Relaxed structures from a DFT study of perovskite SrTiO3 with 1 Mg for Ti and 2 Nb for Ti in 8 formula units; lowest arrangement found, stress-free

They can include metastable forms, forms that only their symmetry keeps from distorting, and reference structures, such as a clean host or a free molecule. Many lattices were held, and may come from another functional. Learned potentials proposed many of the starting structures, and made any amorphous part.

A crystal, started in the perovskite structure (1 Mg, 2 Nb, 24 O, 8 Sr and 5 Ti atoms), loosely relaxed in PBEsol with the lattice free:
40
Lattice="7.9224 0.0021 -0.0031 0.0021 7.8116 0.0013 -0.0031 0.0013 7.8115" pbc="T T T"
O 2.032 2.273 0.028
O 1.941 5.488 0.012
O 6.027 5.948 0.028
O 5.948 1.851 0.076
O 2.07 7.792 1.623
O 0.073 1.877 1.926
Ti 1.924 1.973 1.938
O 6.026 3.917 1.857
O 3.98 5.767 1.896
Nb 1.974 5.863 1.934
Ti 5.924 5.861 1.941
O 3.96 2 1.993
Ti 5.866 1.963 1.952
O 0.022 5.909 2.03
O 5.901 7.776 2.053
O 1.946 3.884 2.316
O 6.005 2.033 3.831
Sr 4.082 0.047 3.939
Sr 7.773 0.039 3.93
O 1.975 1.588 3.896
Sr 4.073 3.867 3.929
Sr 7.769 3.875 3.942
O 5.899 5.751 3.887
O 2.077 6.179 3.919
O 2.036 3.908 5.531
O 3.93 1.903 5.841
Nb 1.99 1.955 5.837
O 0.072 5.821 5.801
Ti 1.924 5.874 5.838
O 6.003 7.728 5.77
Mg 5.957 1.946 5.857
O 0.067 1.968 5.897
O 3.96 5.876 5.936
Ti 5.864 5.855 5.85
O 5.949 3.973 5.953
O 1.971 7.777 6.215
Sr 4.081 0.049 7.759
Sr 7.779 0.045 7.765
Sr 4.073 3.872 7.755
Sr 7.774 3.859 7.757

A crystal, started in the perovskite structure (1 Mg, 2 Nb, 24 O, 8 Sr and 5 Ti atoms), loosely relaxed in PBEsol with the lattice free:
40
Lattice="7.8068 0.0006 -0.002 0.0006 7.808 0.0027 -0.0021 0.0027 7.9361" pbc="T T T"
O 5.803 1.928 0.017
O 1.927 5.794 0.019
O 1.994 1.992 0.063
O 5.869 5.864 0.094
Ti 1.944 1.965 1.896
O 5.5 0.002 2
O 0.005 1.583 1.956
Nb 5.85 1.948 1.977
O 6.207 3.881 1.964
O 3.889 5.486 1.966
Nb 1.951 5.862 1.979
Ti 5.847 5.852 1.976
O 0.01 6.194 2.003
O 2.307 7.801 1.959
O 3.894 2.292 2.054
O 1.596 3.882 2.051
O 5.834 5.829 3.868
O 1.899 1.885 3.99
O 5.901 1.959 3.962
O 1.971 5.891 3.964
Sr 3.95 3.96 4.086
Sr 7.746 3.954 4.086
Sr 3.947 7.76 4.081
Sr 7.752 7.757 4.082
Ti 1.944 1.949 5.846
O 5.949 0.068 5.935
O 3.884 1.835 5.931
Ti 5.852 1.947 5.941
O 2.054 3.881 5.928
O 0.069 5.749 5.934
Ti 1.946 5.859 5.944
Mg 5.85 5.851 5.948
O 1.838 0.004 6.024
O 0.008 2.052 6.022
O 5.75 3.824 5.965
O 3.824 5.948 5.971
Sr 3.94 3.941 7.789
Sr 7.762 3.951 7.795
Sr 3.943 7.764 7.788
Sr 7.749 7.76 7.794

A crystal, started in the perovskite structure (1 Mg, 2 Nb, 24 O, 8 Sr and 5 Ti atoms), loosely relaxed in PBEsol with the lattice free:
40
Lattice="7.8409 0 0.0013 0.0001 7.8818 0.0108 0.0014 0.0107 7.8375" pbc="T T T"
Sr 3.987 4.117 0.032
O 5.878 5.9 0.049
O 4.019 1.914 1.632
O 1.982 0.004 1.938
O 6.017 0.031 1.912
Ti 1.929 2.042 1.944
Ti 5.844 2.007 1.901
O 2.099 3.922 1.932
O 5.903 3.916 1.937
O 0.081 5.863 1.873
Ti 1.999 5.989 1.924
Ti 5.92 5.958 1.93
O 3.968 5.968 1.997
O 0.111 2.029 2.232
O 5.998 5.932 3.817
Sr 7.833 7.762 3.837
O 2.356 1.985 3.898
O 5.66 1.974 3.879
Sr 3.998 4.082 3.864
Sr 7.836 4.09 3.853
O 1.951 5.917 3.878
Sr 4.007 7.782 3.873
O 0.079 1.727 5.547
Nb 2.004 1.995 5.842
Nb 5.921 1.996 5.846
O 1.767 3.93 5.839
O 6.198 3.899 5.819
O 3.885 5.694 5.794
Ti 2.014 5.943 5.838
O 2.278 0.038 5.857
O 5.7 0.079 5.878
Mg 5.933 5.93 5.852
O 0.147 6.161 5.918
O 3.976 2.245 6.161
O 1.74 1.967 7.808
O 6.272 1.998 7.814
Sr 7.84 4.113 7.821
O 2.083 5.919 7.834
Sr 0.001 7.81 7.824
Sr 3.998 7.798 7.832

A crystal, started in the perovskite structure (MgNb2Sr8Ti5O24), loosely relaxed in PBEsol with the lattice free:
{"group": "Cm", "cell": {"a": 11.124, "b": 11.103, "c": 7.834, "beta": 90.02}, "sites": [["Mg", "2a", 0.2549, 0.5, 0.7541], ["Nb", "2a", 0.2542, 0, 0.7505], ["Nb", "2a", 0.2547, 0, 0.2507], ["O", "2a", 0.2178, 0, 0.5054], ["O", "2a", 0.2495, 0.5, 0.4958], ["O", "2a", 0.2604, 0.5, 0.0138], ["O", "2a", 0.2917, 0, 0.0059], ["O", "4b", 0.0254, 0.2356, 0.5047], ["O", "4b", 0.1244, 0.3699, 0.7624], ["O", "4b", 0.128, 0.374, 0.2493], ["O", "4b", 0.1316, 0.1253, 0.2199], ["O", "4b", 0.132, 0.1243, 0.7928], ["O", "4b", 0.3778, 0.1245, 0.7198], ["O", "4b", 0.3784, 0.1249, 0.2941], ["O", "4b", 0.3815, 0.3737, 0.2617], ["O", "4b", 0.3855, 0.3702, 0.7511], ["O", "4b", 0.4844, 0.2357, 0.0106], ["Sr", "2a", 0.0189, 0.5, 0.5063], ["Sr", "2a", 0.0223, 0.5, 0.9933], ["Sr", "2a", 0.4863, 0.5, 0.5057], ["Sr", "2a", 0.4902, 0.5, 0.9957], ["Sr", "4b", 0.2543, 0.264, 0.9947], ["Sr", "4b", 0.2549, 0.2641, 0.5056], ["Ti", "2a", 0.2535, 0.5, 0.2535], ["Ti", "4b", 0.003, 0.2509, 0.2448], ["Ti", "4b", 0.0058, 0.249, 0.7427]]}

A crystal, started in the perovskite structure (1 Mg, 2 Nb, 24 O, 8 Sr and 5 Ti atoms), relaxed in PBEsol with the lattice free:
40
Lattice="7.9285 -0.0009 0.0009 -0.0008 7.8111 0.001 0.001 0.001 7.814" pbc="T T T"
Sr 4.021 0.046 0.078
Sr 7.889 0.044 0.063
Sr 4.017 3.859 0.065
Sr 7.892 3.864 0.067
O 1.988 7.746 1.608
O 5.951 3.921 1.8
O 4.008 5.867 1.947
Mg 1.999 1.945 1.963
O 4.072 1.923 1.96
Ti 5.965 1.963 1.982
O 7.86 1.957 1.953
O 0.013 5.831 1.96
Nb 1.996 5.857 1.982
Ti 5.958 5.86 2.001
O 5.984 7.77 2.108
O 2.023 3.955 2.299
Sr 7.889 0.046 3.888
Sr 4.025 0.056 3.89
O 5.972 2.092 3.938
Sr 4.021 3.87 3.883
Sr 7.892 3.864 3.882
O 5.986 5.68 3.901
O 2.03 6.202 3.934
O 2.003 1.597 3.972
O 2 3.919 5.515
O 5.966 7.794 5.696
O 0.014 1.913 5.87
Nb 1.996 1.956 5.869
O 4.009 1.965 5.861
Ti 5.96 1.978 5.89
O 4.019 5.816 5.863
O 0.07 5.869 5.853
Ti 1.916 5.862 5.893
Ti 5.876 5.884 5.904
O 6.017 3.886 6.021
O 2.048 7.778 6.217
O 5.965 1.785 7.788
O 2.009 2.288 7.764
O 2.017 5.501 7.795
O 5.996 6.006 7.811

A crystal, started in the perovskite structure (1 Mg, 2 Nb, 24 O, 8 Sr and 5 Ti atoms), relaxed in r2SCAN+rVV10 with the lattice free:
40
Lattice="7.9332 -0.0005 0.0001 -0.0005 7.8249 0.0004 0.0001 0.0004 7.8264" pbc="T T T"
O 5.993 5.985 0.001
Sr 4.023 0.041 0.068
Sr 7.895 0.041 0.058
Sr 4.021 3.861 0.061
Sr 7.897 3.867 0.061
O 1.999 7.764 1.648
O 5.965 3.933 1.842
O 4.073 1.943 1.964
Mg 2 1.95 1.967
Ti 5.969 1.956 1.976
O 7.866 1.955 1.963
O 0.012 5.855 1.962
Nb 1.997 5.866 1.976
O 4.011 5.869 1.959
Ti 5.962 5.865 1.991
O 5.977 7.788 2.079
O 2.013 3.962 2.277
Sr 4.025 0.048 3.888
Sr 7.895 0.041 3.885
O 5.972 2.066 3.947
Sr 4.022 3.867 3.882
Sr 7.897 3.864 3.885
O 5.992 5.733 3.911
O 2.025 6.189 3.943
O 2.007 1.635 3.978
O 2.013 3.929 5.552
O 5.982 7.815 5.747
O 0.012 1.936 5.879
Nb 1.997 1.953 5.88
O 4.011 1.959 5.877
Ti 5.963 1.965 5.889
O 4.022 5.848 5.873
O 0.071 5.871 5.872
Ti 1.918 5.865 5.891
Ti 5.881 5.878 5.903
O 6.005 3.899 5.998
O 2.035 7.794 6.204
O 5.971 1.829 7.804
O 2.007 2.264 7.78
O 2.022 5.537 7.809

A crystal, started in the perovskite structure (1 Mg, 2 Nb, 24 O, 8 Sr and 5 Ti atoms), relaxed in LDA with the lattice free:
40
Lattice="7.862 -0.0009 0.0007 -0.0008 7.7326 0.0003 0.0007 0.0003 7.7326" pbc="T T T"
O 5.93 5.971 0.012
Sr 3.994 0.033 0.062
Sr 7.825 0.035 0.053
Sr 3.993 3.809 0.051
Sr 7.825 3.818 0.054
O 1.983 7.677 1.58
O 5.913 3.887 1.777
Mg 1.982 1.928 1.944
O 4.031 1.925 1.94
Ti 5.915 1.927 1.945
O 7.798 1.931 1.948
O 0.008 5.791 1.936
Nb 1.983 5.794 1.945
O 3.975 5.798 1.95
Ti 5.913 5.793 1.947
O 5.919 7.701 2.11
O 1.988 3.911 2.307
Sr 3.993 0.043 3.838
Sr 7.826 0.037 3.836
Sr 3.993 3.821 3.829
Sr 7.825 3.817 3.835
O 1.99 1.565 3.927
O 5.913 2.095 3.903
O 5.944 5.619 3.875
O 1.998 6.163 3.902
O 1.999 3.887 5.441
O 5.932 7.73 5.634
O 0.009 1.924 5.806
Nb 1.984 1.927 5.81
O 3.975 1.934 5.814
Ti 5.914 1.925 5.811
O 0.059 5.8 5.816
Ti 1.911 5.793 5.811
O 3.975 5.79 5.802
Ti 5.839 5.791 5.813
O 5.942 3.86 5.986
O 2.009 7.703 6.179
O 5.92 1.762 7.717
O 1.983 2.292 7.693
O 2.01 5.426 7.718
